Relaxed structures from a DFT study of interstitial H in amorphous Ga-Zn oxide (Ga:Zn = 2:1)

They can include metastable forms and reference structures, such as a clean host or a free molecule. Learned potentials proposed many of the starting structures, and made any amorphous part.

A periodic cell (Ga48HO96Zn24, charge -1), relaxed in r2SCAN:
169
Lattice="12.9388 0 0 0 12.9388 0 0 0 12.9388" pbc="T T T"
O 7.425 1.232 0.091
Zn 0.46 2.973 0.071
O 3.816 5.351 0.092
O 1.275 8.767 0.104
Ga 5.448 4.478 0.234
O 4.348 8.292 0.276
O 8.845 4.9 0.529
Zn 3.754 12.7 0.493
Ga 9.171 0.866 0.563
Zn 10.356 3.671 0.739
O 6.969 9.431 0.891
Ga 5.164 9.82 0.906
O 11.726 10.127 1.001
O 6.074 5.928 1.188
Ga 0.973 7.324 1.206
O 5.268 2.987 1.265
Ga 9.951 6.236 1.262
O 1.891 12.569 1.337
Ga 4.367 6.799 1.357
Ga 6.259 1.464 1.47
O 10.281 1.979 1.622
Ga 10.585 11.577 1.581
O 5.014 0.19 1.817
O 9.757 7.942 1.758
O 0.41 2.617 1.959
O 8.923 12.567 2.03
O 2.563 6.992 2.051
O 12.089 12.601 2.175
Ga 11.926 1.48 2.317
O 10.702 4.935 2.344
O 12.496 7.431 2.318
Zn 8.314 9.132 2.25
Ga 11.312 8.879 2.356
O 4.734 9.939 2.657
O 9.898 10.299 2.796
Ga 0.859 11.991 2.782
O 2.921 4.165 2.859
Zn 6.566 5.544 3.034
O 1.04 10.202 3.014
O 7.186 1.459 3.145
Zn 4.47 3.191 3.139
Ga 1.189 3.657 3.264
O 4.748 6.611 3.305
Zn 3.003 9.87 3.499
Ga 7.852 12.658 3.505
Ga 2.706 5.909 3.558
O 8.287 6.146 3.637
Zn 4.678 12.787 3.707
O 0.882 5.374 3.789
Ga 9.638 4.92 3.854
O 7.434 9.006 3.942
O 5.979 4.027 4.026
O 11.715 1.785 4.126
Ga 5.916 9.986 4.11
Zn 9.838 1.752 4.219
Zn 12.409 6.607 4.237
O 11.694 9.061 4.228
O 6.404 11.765 4.16
O 3.265 11.662 4.274
H 2.372 8.645 4.361
O 4.744 1.676 4.55
O 0.835 12.75 4.485
Ga 6.568 2.445 4.647
O 8.998 3.364 4.59
Ga 0.619 9.252 4.627
Zn 10.169 10.069 4.697
O 8.995 0.186 4.895
O 1.34 2.79 4.882
O 10.835 5.755 5.024
Zn 7.824 7.468 5.001
Ga 4.772 7.205 5.061
Ga 0.212 1.333 5.228
O 4.872 9.036 5.333
O 3.166 6.292 5.353
O 0.545 7.609 5.615
Ga 2.185 11.81 5.754
O 6.265 6.702 5.982
O 0.904 10.463 6.02
O 9.126 10.642 6.106
Zn 3.738 1.691 6.197
O 7.168 2.209 6.365
O 9.221 7.895 6.425
Ga 9.907 6.186 6.502
O 2.133 0.563 6.648
Zn 8.854 3.242 6.585
Ga 1.169 3.548 6.604
Ga 1.866 6.677 6.635
Ga 9.043 12.421 6.584
O 8.414 5.107 6.759
O 12.725 2.251 6.852
O 2.943 3.272 7.047
O 0.597 5.232 7.098
Zn 4.139 9.319 7.138
O 3.522 11.115 7.051
Ga 6.79 5.705 7.422
O 10.611 12.767 7.43
Zn 0.83 9.281 7.529
Ga 9.185 9.407 7.481
O 2.446 8.221 7.614
O 4.863 0.897 7.688
O 7.577 12.6 7.729
Ga 6.652 1.3 7.87
Ga 11.415 1.476 8.043
O 9.848 2.502 7.993
O 10.676 5.691 8.091
O 5.683 4.467 8.202
O 2.966 5.804 8.206
Ga 3.829 4.216 8.346
Ga 4.136 12.262 8.312
Ga 1.534 0.703 8.407
O 10.676 9.973 8.402
O 12.784 0.134 8.462
Ga 12.469 5.954 8.472
O 12.813 7.724 8.493
O 4.89 8.139 8.511
O 7.714 9.745 8.509
Ga 11.649 11.623 8.671
O 7.596 6.663 8.825
Ga 3.33 7.386 9.109
O 0.152 10.343 9.053
Ga 7.247 11.398 9.145
Ga 9.316 6.194 9.321
Zn 6.626 8.272 9.257
O 1.579 2.251 9.402
O 5.387 11.458 9.439
O 2.657 12.542 9.388
O 7.078 1.999 9.532
Ga 11.769 8.867 9.468
O 11.57 2.116 9.877
Zn 9.714 2.977 9.917
O 10.238 7.665 9.887
O 4.081 3.342 10.027
Zn 6.067 3.58 9.972
O 12.704 5.196 10.132
Zn 1.713 10.947 10.074
Zn 0.119 3.276 10.214
O 10.978 12.169 10.318
O 9.111 4.753 10.442
O 3.17 9.672 10.445
O 7.92 12.05 10.681
Ga 2.791 2.288 10.816
O 2.793 6.868 10.804
O 6.223 9.211 10.943
Ga 4.805 10.404 10.878
Zn 7.754 0.991 11.049
Ga 11.23 0.79 11.283
O 11.825 9.048 11.307
Zn 9.594 11.308 11.347
O 9.591 1.716 11.6
O 6.482 4.433 11.649
O 1.759 3.649 11.679
Ga 10.17 8.094 11.701
O 8.264 7.181 11.842
O 0.814 11.36 11.787
Ga 8.064 5.343 11.892
Ga 2.406 5.412 11.887
Ga 12.23 5.574 11.902
O 2.779 0.905 12.04
Zn 2.849 8.487 11.966
O 9.17 9.598 12.035
Ga 7.492 8.836 12.191
O 12.747 1.181 12.336
O 11.797 3.886 12.424
Ga 12.885 9.923 12.536
Ga 1.185 0.011 12.608
O 10.961 6.675 12.614
O 4.623 11.097 12.602
O 0.868 5.98 12.81
O 10.314 12.455 12.852

A periodic cell (Ga48HO96Zn24, charge -1), relaxed in HSE06:
169
Lattice="12.9388 0 0 0 12.9388 0 0 0 12.9388" pbc="T T T"
O 7.439 1.223 0.108
Zn 0.455 2.968 0.075
O 3.821 5.347 0.083
O 1.272 8.757 0.096
Ga 5.452 4.481 0.23
O 4.347 8.289 0.287
O 8.856 4.91 0.51
Zn 3.755 12.7 0.489
Ga 9.18 0.861 0.578
Zn 10.362 3.68 0.742
O 6.976 9.418 0.881
Ga 5.177 9.809 0.906
O 11.732 10.125 1.002
O 6.064 5.92 1.198
Ga 9.956 6.241 1.245
Ga 0.977 7.32 1.201
O 5.283 2.989 1.256
O 1.886 12.578 1.329
Ga 4.365 6.792 1.357
Ga 6.266 1.468 1.475
O 10.303 1.981 1.598
Ga 10.593 11.577 1.587
O 5.005 0.214 1.814
O 9.764 7.935 1.768
O 0.401 2.62 1.968
O 2.563 6.974 2.042
O 8.945 12.587 2.064
O 12.093 12.602 2.176
Ga 11.924 1.478 2.325
O 10.686 4.947 2.341
O 12.505 7.438 2.313
Zn 8.315 9.12 2.253
Ga 11.315 8.877 2.351
O 4.747 9.94 2.652
O 9.899 10.298 2.786
Ga 0.862 11.999 2.776
O 2.916 4.159 2.87
Zn 6.561 5.533 3.043
O 1.052 10.217 3.012
Zn 4.468 3.184 3.121
O 7.17 1.457 3.161
Ga 1.187 3.657 3.266
O 4.737 6.607 3.307
Zn 3.007 9.884 3.482
Ga 7.856 12.671 3.52
Ga 2.704 5.904 3.554
O 8.274 6.138 3.657
Zn 4.688 12.784 3.702
O 0.883 5.372 3.78
Ga 9.64 4.933 3.858
O 7.43 9.005 3.944
O 5.973 4.009 4.022
O 11.723 1.751 4.135
Ga 5.915 9.983 4.111
Zn 12.417 6.609 4.234
O 11.707 9.078 4.215
O 6.413 11.758 4.151
Zn 9.856 1.752 4.273
H 2.371 8.639 4.347
O 3.286 11.656 4.29
O 0.856 12.757 4.475
O 4.728 1.671 4.556
O 9.04 3.376 4.607
Ga 0.625 9.259 4.616
Ga 6.532 2.429 4.66
Zn 10.182 10.086 4.684
O 8.979 0.198 4.922
O 1.327 2.801 4.887
O 10.829 5.78 5.021
Zn 7.812 7.471 5.011
Ga 4.766 7.199 5.057
Ga 0.23 1.328 5.232
O 3.158 6.296 5.347
O 4.879 9.025 5.332
O 0.55 7.618 5.608
Ga 2.194 11.804 5.753
O 6.25 6.694 5.986
O 0.916 10.46 6.01
O 9.153 10.646 6.111
Zn 3.726 1.684 6.21
O 7.149 2.216 6.371
O 9.213 7.899 6.436
Ga 9.905 6.195 6.5
O 2.122 0.555 6.649
Zn 8.833 3.256 6.592
Ga 1.163 3.549 6.609
Ga 1.86 6.68 6.626
Ga 9.04 12.416 6.599
O 8.413 5.123 6.773
O 12.73 2.245 6.853
O 2.933 3.268 7.054
O 0.601 5.235 7.104
Zn 4.129 9.313 7.131
O 3.522 11.114 7.059
Ga 6.787 5.711 7.427
Zn 0.826 9.277 7.52
Ga 9.188 9.413 7.482
O 10.596 12.77 7.454
O 2.44 8.208 7.619
O 4.861 0.882 7.687
O 7.571 12.6 7.73
Ga 6.643 1.295 7.873
Ga 11.412 1.477 8.04
O 9.852 2.509 7.987
O 10.674 5.706 8.085
O 5.68 4.475 8.207
O 2.973 5.796 8.196
Ga 3.831 4.212 8.342
Ga 4.131 12.256 8.319
O 12.776 0.132 8.448
Ga 1.523 0.698 8.406
O 10.672 9.977 8.411
Ga 12.463 5.959 8.469
O 12.8 7.726 8.487
O 4.877 8.145 8.519
O 7.712 9.755 8.498
Ga 11.644 11.626 8.685
O 7.591 6.671 8.825
O 0.149 10.344 9.046
Ga 3.332 7.366 9.1
Ga 7.239 11.399 9.143
Zn 6.619 8.284 9.249
Ga 9.31 6.2 9.313
O 1.573 2.24 9.405
O 5.384 11.461 9.446
O 2.647 12.54 9.379
O 7.055 1.986 9.537
Ga 11.769 8.872 9.465
O 11.573 2.117 9.87
Zn 9.721 2.979 9.913
O 10.24 7.663 9.881
O 4.072 3.334 10.017
Zn 6.056 3.575 9.975
O 12.696 5.199 10.125
Zn 1.709 10.946 10.082
Zn 0.12 3.279 10.21
O 10.99 12.167 10.333
O 9.104 4.757 10.426
O 3.176 9.692 10.469
O 7.92 12.047 10.67
Ga 2.784 2.289 10.813
O 2.8 6.86 10.796
O 6.228 9.215 10.945
Ga 4.813 10.409 10.889
Zn 7.753 0.984 11.056
Ga 11.231 0.798 11.274
O 11.83 9.044 11.302
Zn 9.586 11.316 11.355
O 9.591 1.704 11.586
O 6.484 4.438 11.649
O 1.761 3.651 11.678
Ga 10.175 8.092 11.686
O 8.266 7.179 11.835
O 0.813 11.354 11.797
Ga 8.068 5.345 11.879
Ga 2.408 5.411 11.887
Ga 12.237 5.577 11.897
O 2.775 0.902 12.029
Zn 2.855 8.481 11.963
O 9.174 9.589 12.019
Ga 7.501 8.832 12.183
O 12.75 1.177 12.323
O 11.805 3.896 12.425
Ga 12.885 9.914 12.537
Ga 1.184 0.009 12.601
O 10.966 6.678 12.603
O 4.643 11.094 12.613
O 0.871 5.985 12.799
O 10.3 12.445 12.866

A periodic cell (Ga48HO96Zn24, charge +1), relaxed in r2SCAN:
169
Lattice="12.9388 0 0 0 12.9388 0 0 0 12.9388" pbc="T T T"
Zn 0.505 3.001 0.076
O 10.07 12.357 0.125
O 7.487 1.217 0.24
O 3.759 5.327 0.187
O 1.343 8.854 0.159
Ga 5.388 4.435 0.267
O 4.31 8.228 0.346
O 8.921 4.778 0.472
Zn 3.743 12.656 0.483
Ga 9.171 0.848 0.859
O 6.988 9.37 0.892
Ga 5.193 9.748 0.888
O 11.781 10.132 1.078
O 6.015 5.885 1.231
Ga 10.014 6.103 1.217
Ga 1.047 7.396 1.21
O 5.181 2.947 1.297
O 10.411 2.118 1.437
Ga 4.282 6.736 1.418
O 1.891 12.453 1.377
Ga 6.195 1.441 1.525
O 9.742 7.841 1.72
Ga 10.632 11.571 1.702
O 4.987 0.125 1.831
O 0.56 2.571 1.935
Ga 11.969 1.551 2.238
O 12.142 12.627 2.173
O 2.559 7.109 2.264
O 12.515 7.462 2.257
Ga 11.239 8.832 2.329
Zn 8.273 8.979 2.277
O 10.784 5.058 2.495
O 9.22 12.888 2.552
O 4.777 9.833 2.66
O 9.821 10.258 2.771
Ga 0.847 11.968 2.837
Zn 6.817 5.477 2.908
O 2.959 4.443 3.029
O 1.163 10.124 3.131
O 7.062 1.431 3.215
Zn 4.397 3.256 3.17
Ga 1.338 3.609 3.245
Zn 3.044 10.133 3.236
O 4.948 6.63 3.43
H 4.716 5.692 3.595
O 8.355 6.151 3.712
Zn 12.02 6.186 3.674
Ga 7.793 12.706 3.738
Zn 4.678 12.874 3.753
Ga 9.612 4.823 3.918
O 0.662 5.186 3.85
Ga 2.196 6.207 3.868
O 5.986 4.101 3.955
O 7.427 8.975 4.005
Zn 9.822 1.587 4.062
O 11.709 1.792 4.057
O 11.618 9.034 4.227
Ga 5.897 9.947 4.161
O 6.343 11.731 4.213
O 3.283 11.713 4.318
O 8.937 3.231 4.49
O 4.692 1.765 4.567
Ga 0.48 9.191 4.631
O 0.778 12.672 4.557
Ga 6.534 2.526 4.673
Zn 10.05 10.026 4.688
O 1.419 2.712 4.862
O 1.253 7.558 5.04
O 10.82 5.632 5.109
Zn 7.858 7.448 5.088
O 8.807 0.353 5.161
Ga 0.185 1.337 5.177
Ga 4.81 7.188 5.247
O 4.718 9.024 5.307
O 3.306 6.131 5.438
Ga 2.174 11.795 5.794
O 0.96 10.34 6.004
O 6.319 6.755 6.123
Zn 3.73 1.703 6.246
O 9.136 10.655 6.159
O 7.035 2.354 6.427
Zn 8.842 3.181 6.474
Ga 1.173 3.564 6.548
O 9.276 7.896 6.481
Ga 9.918 6.159 6.56
O 2.152 0.538 6.697
Ga 2.021 6.641 6.711
Ga 9.063 12.424 6.719
O 12.733 2.258 6.807
O 8.427 5.063 6.757
O 0.654 5.302 7.033
O 2.918 3.279 7.091
O 3.487 11.121 7.115
Zn 4.147 9.356 7.19
Ga 6.839 5.651 7.497
Ga 9.213 9.418 7.54
O 10.661 12.73 7.5
Zn 0.926 9.382 7.645
O 4.885 0.922 7.742
O 2.449 8.207 7.667
O 7.584 12.635 7.827
Ga 6.678 1.346 7.917
O 9.811 2.407 7.873
Ga 11.441 1.483 8.007
O 10.704 5.626 8.134
O 5.686 4.467 8.277
O 3.019 5.811 8.271
O 12.703 7.803 8.269
Ga 1.541 0.738 8.445
Ga 3.833 4.188 8.396
Ga 12.497 6.005 8.417
Ga 4.14 12.293 8.352
O 4.918 8.165 8.514
O 10.648 10.019 8.532
O 12.794 0.165 8.555
O 7.727 9.768 8.551
Ga 11.651 11.653 8.787
O 7.648 6.647 8.867
O 0.165 10.366 9.13
Ga 3.39 7.403 9.165
Ga 7.252 11.417 9.213
Zn 6.667 8.266 9.253
Ga 9.36 6.158 9.374
O 2.677 12.593 9.446
O 1.541 2.277 9.455
Ga 11.78 8.862 9.476
O 5.387 11.453 9.463
O 7.223 2.047 9.585
Zn 9.521 2.928 9.718
O 11.528 2.215 9.8
O 10.304 7.616 9.92
Zn 6.068 3.546 10.017
O 4.095 3.283 10.056
O 12.865 5.339 10.09
Zn 1.742 11.005 10.141
Zn 0.082 3.369 10.226
O 3.173 9.665 10.435
O 10.974 12.227 10.441
O 9.085 4.697 10.461
Ga 2.77 2.268 10.849
O 2.86 6.881 10.848
O 7.901 12.074 10.762
Ga 4.819 10.379 10.878
O 6.22 9.165 10.966
Ga 11.273 0.933 11.194
Zn 7.805 1.002 11.177
O 11.896 8.98 11.336
Zn 9.571 11.34 11.444
O 9.64 1.841 11.617
O 1.804 3.674 11.703
O 6.449 4.404 11.708
Ga 10.208 8.069 11.723
O 0.787 11.385 11.816
Ga 8.028 5.326 11.9
Ga 2.43 5.42 11.885
Ga 12.33 5.654 11.854
O 8.288 7.142 11.875
Zn 2.873 8.512 11.978
O 9.199 9.566 12.008
O 2.733 0.906 12.113
O 11.928 3.907 12.215
Ga 7.526 8.809 12.18
O 12.703 1.193 12.386
O 10.995 6.629 12.607
Ga 12.892 9.933 12.56
O 4.614 11.033 12.618
Ga 1.143 0.013 12.68
O 0.927 6.041 12.84
Zn 10.193 3.386 12.875

A periodic cell (Ga48HO96Zn24, charge +1), relaxed in HSE06:
169
Lattice="12.9388 0 0 0 12.9388 0 0 0 12.9388" pbc="T T T"
Zn 0.498 2.997 0.075
O 1.337 8.831 0.144
O 10.051 12.347 0.147
O 3.766 5.327 0.171
O 7.504 1.221 0.257
Ga 5.397 4.444 0.263
O 4.308 8.229 0.355
O 8.935 4.784 0.451
Zn 3.751 12.66 0.482
Ga 9.164 0.825 0.902
O 6.995 9.357 0.885
Ga 5.206 9.741 0.889
O 11.788 10.123 1.077
O 6.001 5.88 1.248
Ga 10.019 6.106 1.204
Ga 1.045 7.382 1.202
O 5.201 2.956 1.29
O 10.415 2.095 1.43
Ga 4.277 6.729 1.41
O 1.891 12.466 1.377
Ga 6.207 1.451 1.531
O 9.751 7.834 1.73
Ga 10.645 11.558 1.701
O 4.986 0.152 1.829
O 0.545 2.576 1.94
Ga 11.966 1.541 2.245
O 12.519 7.459 2.249
O 12.145 12.62 2.174
O 2.554 7.086 2.252
Ga 11.245 8.827 2.327
Zn 8.281 8.98 2.275
O 10.766 5.065 2.494
O 9.216 12.878 2.578
O 4.788 9.845 2.657
O 9.834 10.255 2.769
Ga 0.852 11.97 2.834
Zn 6.793 5.464 2.932
O 2.951 4.431 3.033
O 1.175 10.133 3.131
O 7.054 1.433 3.232
Zn 4.394 3.249 3.157
Ga 1.332 3.607 3.246
Zn 3.057 10.148 3.243
O 4.927 6.615 3.433
H 4.679 5.685 3.596
O 8.336 6.144 3.721
Zn 12.02 6.172 3.66
Zn 4.686 12.87 3.749
O 0.664 5.185 3.844
Ga 7.791 12.716 3.758
Ga 9.607 4.838 3.924
Ga 2.193 6.205 3.863
O 5.969 4.085 3.97
O 7.426 8.976 4
Zn 9.829 1.594 4.101
O 11.716 1.763 4.061
O 11.636 9.042 4.217
Ga 5.902 9.945 4.158
O 6.351 11.727 4.212
O 3.288 11.717 4.327
O 8.966 3.244 4.507
O 4.677 1.756 4.572
Ga 0.492 9.192 4.62
O 0.786 12.673 4.551
Ga 6.497 2.512 4.691
Zn 10.076 10.04 4.684
O 1.407 2.72 4.864
O 1.259 7.56 5.031
O 10.809 5.659 5.103
Zn 7.85 7.453 5.09
O 8.805 0.354 5.177
Ga 0.196 1.333 5.179
Ga 4.808 7.181 5.241
O 4.729 9.015 5.302
O 3.298 6.138 5.431
Ga 2.176 11.791 5.795
O 0.968 10.334 5.996
O 6.309 6.752 6.123
O 9.163 10.663 6.16
Zn 3.718 1.696 6.256
O 7.025 2.346 6.433
Zn 8.822 3.195 6.487
O 9.268 7.904 6.486
Ga 1.168 3.563 6.55
Ga 9.913 6.171 6.556
O 2.14 0.53 6.696
Ga 2.018 6.638 6.703
Ga 9.056 12.423 6.73
O 12.735 2.255 6.803
O 8.426 5.079 6.769
O 0.656 5.302 7.04
O 2.911 3.28 7.092
O 3.485 11.118 7.117
Zn 4.137 9.351 7.18
Ga 6.837 5.662 7.501
Ga 9.214 9.428 7.538
O 10.636 12.74 7.532
Zn 0.919 9.379 7.64
O 4.878 0.905 7.737
O 2.441 8.195 7.667
O 7.575 12.634 7.827
Ga 6.662 1.338 7.923
O 9.828 2.434 7.876
Ga 11.44 1.486 8.001
O 10.701 5.654 8.128
O 5.683 4.479 8.278
O 3.022 5.804 8.257
O 12.701 7.805 8.278
Ga 1.534 0.726 8.444
Ga 3.836 4.186 8.387
Ga 12.492 6.011 8.415
Ga 4.136 12.283 8.356
O 12.788 0.159 8.528
O 4.904 8.17 8.519
O 7.728 9.782 8.543
O 10.649 10.022 8.531
Ga 11.645 11.658 8.798
O 7.643 6.662 8.864
O 0.163 10.369 9.126
Ga 3.389 7.385 9.153
Zn 6.657 8.284 9.245
Ga 7.247 11.423 9.214
Ga 9.353 6.177 9.364
O 2.669 12.583 9.436
O 1.548 2.262 9.454
Ga 11.78 8.87 9.475
O 5.386 11.457 9.472
O 7.177 2.029 9.591
Zn 9.568 2.949 9.723
O 11.555 2.211 9.791
O 10.305 7.623 9.917
O 4.086 3.285 10.047
Zn 6.059 3.549 10.02
O 12.849 5.336 10.084
Zn 0.102 3.372 10.217
Zn 1.739 11 10.151
O 9.082 4.714 10.44
O 3.182 9.683 10.461
O 10.989 12.228 10.457
Ga 2.771 2.267 10.845
O 2.863 6.871 10.836
O 7.907 12.08 10.753
Ga 4.827 10.387 10.89
O 6.227 9.174 10.969
Ga 11.283 0.942 11.183
Zn 7.815 1.007 11.177
O 11.896 8.985 11.33
Zn 9.566 11.349 11.453
O 9.65 1.852 11.579
O 1.804 3.673 11.697
O 6.455 4.418 11.707
Ga 10.214 8.071 11.714
O 0.794 11.377 11.832
Ga 8.039 5.329 11.886
Ga 2.431 5.416 11.882
Ga 12.327 5.647 11.851
O 8.292 7.142 11.873
Zn 2.88 8.502 11.974
O 9.202 9.561 11.999
O 2.735 0.904 12.104
O 11.925 3.908 12.221
Ga 7.535 8.808 12.175
O 12.712 1.188 12.375
O 11.001 6.634 12.598
Ga 12.895 9.923 12.559
O 4.634 11.034 12.63
Ga 1.149 0.012 12.676
O 0.926 6.034 12.828
Zn 10.191 3.368 12.879

A periodic cell (Ga48HO96Zn24, charge +1), relaxed in r2SCAN:
169
Lattice="12.9388 0 0 0 12.9388 0 0 0 12.9388" pbc="T T T"
Zn 0.496 2.958 0.079
Zn 10.229 3.383 0.112
Ga 5.484 4.689 0.08
O 3.799 5.408 0.143
O 1.292 8.797 0.15
O 7.421 1.239 0.189
O 4.313 8.309 0.281
O 8.923 4.781 0.407
Zn 3.722 12.675 0.526
Ga 9.144 0.82 0.72
O 5.231 3.027 0.946
O 6.975 9.359 0.891
Ga 5.199 9.8 0.873
O 11.759 10.102 1.067
O 6.11 6.002 1.17
Ga 10.055 6.065 1.217
Ga 0.969 7.343 1.225
H 4.346 3.075 1.35
Ga 4.363 6.856 1.398
O 1.852 12.415 1.388
Ga 6.209 1.483 1.522
O 10.324 2.03 1.522
Ga 10.557 11.518 1.611
O 9.727 7.783 1.718
O 4.824 0.403 1.908
O 0.474 2.496 1.936
O 2.554 7.056 2.123
O 8.995 12.605 2.208
O 12.043 12.56 2.249
Ga 11.889 1.476 2.289
O 12.477 7.43 2.325
Ga 11.208 8.8 2.336
Zn 8.248 8.904 2.255
O 10.736 4.888 2.409
O 4.761 9.931 2.628
O 9.775 10.188 2.702
Ga 0.784 11.932 2.833
O 3.019 4.067 2.866
Zn 6.543 5.551 3.017
O 7.133 1.472 3.158
Ga 1.228 3.546 3.22
O 1.151 10.113 3.201
O 4.767 6.595 3.292
Zn 3.035 10.151 3.278
Ga 2.675 5.861 3.522
Ga 7.842 12.7 3.605
O 0.889 5.266 3.653
O 8.237 6.124 3.694
Ga 9.602 4.902 3.832
Zn 4.716 12.896 3.819
Zn 4.254 3.246 3.951
O 5.984 4.03 4.036
O 7.414 8.999 3.995
O 11.77 1.789 4.123
Zn 12.391 6.456 4.111
Ga 5.888 9.986 4.13
O 11.543 9.121 4.224
O 6.384 11.765 4.162
Zn 9.944 1.775 4.413
O 3.353 11.7 4.375
O 0.839 12.677 4.536
O 8.876 3.32 4.573
Zn 9.9 10.029 4.614
Ga 6.839 2.571 4.67
Ga 0.367 9.289 4.72
O 4.849 1.669 4.808
O 1.418 2.748 4.872
O 8.913 0.298 5.018
O 10.829 5.705 5.016
Ga 4.755 7.183 5.046
Zn 7.802 7.444 5.055
Ga 0.268 1.304 5.239
O 4.68 9.033 5.229
O 3.171 6.221 5.308
O 0.716 7.572 5.298
Ga 2.216 11.789 5.818
O 6.219 6.76 6.033
O 0.958 10.403 6.066
O 9.065 10.665 6.131
Zn 3.799 1.614 6.412
O 9.236 7.93 6.42
O 7.176 2.302 6.459
Ga 9.93 6.223 6.478
Zn 8.854 3.321 6.641
Ga 1.194 3.547 6.591
Ga 1.865 6.685 6.564
O 2.142 0.54 6.708
O 8.406 5.171 6.742
Ga 9.057 12.43 6.653
O 12.767 2.241 6.843
O 0.605 5.261 7.001
O 2.954 3.259 7.07
Zn 4.162 9.313 7.131
O 3.526 11.107 7.138
Ga 6.777 5.734 7.449
O 10.652 12.75 7.443
Ga 9.196 9.431 7.505
O 2.465 8.184 7.566
Zn 0.945 9.351 7.662
O 7.609 12.621 7.806
O 4.922 0.898 7.87
Ga 6.716 1.325 7.933
O 9.899 2.48 7.917
Ga 11.46 1.457 8.039
O 10.706 5.688 8.05
O 5.675 4.482 8.21
O 2.958 5.78 8.193
Ga 3.825 4.206 8.383
Ga 12.501 5.972 8.418
O 12.79 7.759 8.371
O 10.691 9.988 8.423
Ga 4.158 12.246 8.409
O 12.804 0.124 8.503
Ga 1.543 0.716 8.472
O 4.898 8.15 8.513
O 7.747 9.762 8.573
Ga 11.653 11.626 8.723
O 7.61 6.682 8.835
Ga 3.356 7.345 9.079
O 0.166 10.353 9.124
Ga 7.274 11.414 9.211
Ga 9.346 6.2 9.272
Zn 6.633 8.29 9.277
O 1.545 2.265 9.469
Ga 11.78 8.853 9.461
O 5.418 11.442 9.497
O 2.678 12.578 9.465
O 7.242 2.067 9.574
Zn 9.635 2.936 9.802
O 11.524 2.096 9.87
Zn 6.082 3.566 9.939
O 10.279 7.646 9.875
O 4.101 3.308 10.048
O 12.807 5.244 10.074
Zn 1.72 10.994 10.15
Zn 0.046 3.289 10.261
O 9.16 4.736 10.371
O 10.95 12.186 10.358
O 3.172 9.715 10.485
O 2.824 6.876 10.79
O 7.918 12.091 10.753
Ga 2.784 2.284 10.86
Ga 4.818 10.402 10.921
O 6.221 9.191 10.982
Zn 7.776 1.021 11.142
Ga 11.219 0.808 11.299
O 11.858 8.995 11.316
Zn 9.582 11.299 11.385
O 6.513 4.532 11.549
O 9.62 1.823 11.692
O 1.827 3.666 11.745
Ga 10.19 8.059 11.697
Ga 8.138 5.354 11.811
Ga 12.303 5.606 11.838
O 8.314 7.176 11.812
O 0.763 11.368 11.82
Ga 2.417 5.436 11.882
Zn 2.822 8.491 11.954
O 9.204 9.575 12.045
O 2.724 0.92 12.134
O 11.911 3.863 12.24
Ga 7.529 8.816 12.185
O 12.7 1.159 12.406
O 10.995 6.62 12.58
Ga 12.87 9.906 12.554
O 4.67 11.136 12.641
Ga 1.142 12.93 12.679
O 0.894 6.012 12.817
O 10.231 12.425 12.917
